Relaxed structures: KLi4NBr2

In KLi4NBr2, a fraction x of the Li atoms was replaced by Ag. Every composition used one cell of 8 atoms with 4 of these sites, and the atoms and the lattice relaxed.

KLi3AgNBr2 (R3m), unstable to distortion according to a learned potential, relaxed in PBEsol:
{"group": "R3m", "cell": {"a": 4.058, "c": 32.836}, "sites": [["Ag", "3a", 0, 0, 0.8291], ["Br", "3a", 0, 0, 0.2652], ["Br", "3a", 0, 0, 0.7297], ["K", "3a", 0, 0, 0.9986], ["Li", "3a", 0, 0, 0.1759], ["Li", "3a", 0, 0, 0.4422], ["Li", "3a", 0, 0, 0.5586], ["N", "3a", 0, 0, 0.5007]]}

KLi2Ag2NBr2 (R-3m), unstable to distortion according to a learned potential, relaxed in PBEsol:
{"group": "R-3m", "cell": {"a": 3.866, "c": 36.307}, "sites": [["Ag", "6c", 0, 0, 0.4425], ["Br", "6c", 0, 0, 0.2721], ["K", "3a", 0, 0, 0], ["Li", "6c", 0, 0, 0.1733], ["N", "3b", 0, 0, 0.5]]}

KLiAg3NBr2 (R3m), unstable to distortion according to a learned potential, relaxed in PBEsol:
{"group": "R3m", "cell": {"a": 4.058, "c": 35.459}, "sites": [["Ag", "3a", 0, 0, 0.4398], ["Ag", "3a", 0, 0, 0.5601], ["Ag", "3a", 0, 0, 0.8253], ["Br", "3a", 0, 0, 0.2711], ["Br", "3a", 0, 0, 0.7255], ["K", "3a", 0, 0, 0.9994], ["Li", "3a", 0, 0, 0.1786], ["N", "3a", 0, 0, 0.5002]]}

KAg4NBr2 (R-3m), unstable to distortion according to a learned potential, relaxed in PBEsol:
{"group": "R-3m", "cell": {"a": 4.191, "c": 35.31}, "sites": [["Ag", "6c", 0, 0, 0.1828], ["Ag", "6c", 0, 0, 0.4385], ["Br", "6c", 0, 0, 0.2743], ["K", "3a", 0, 0, 0], ["N", "3b", 0, 0, 0.5]]}
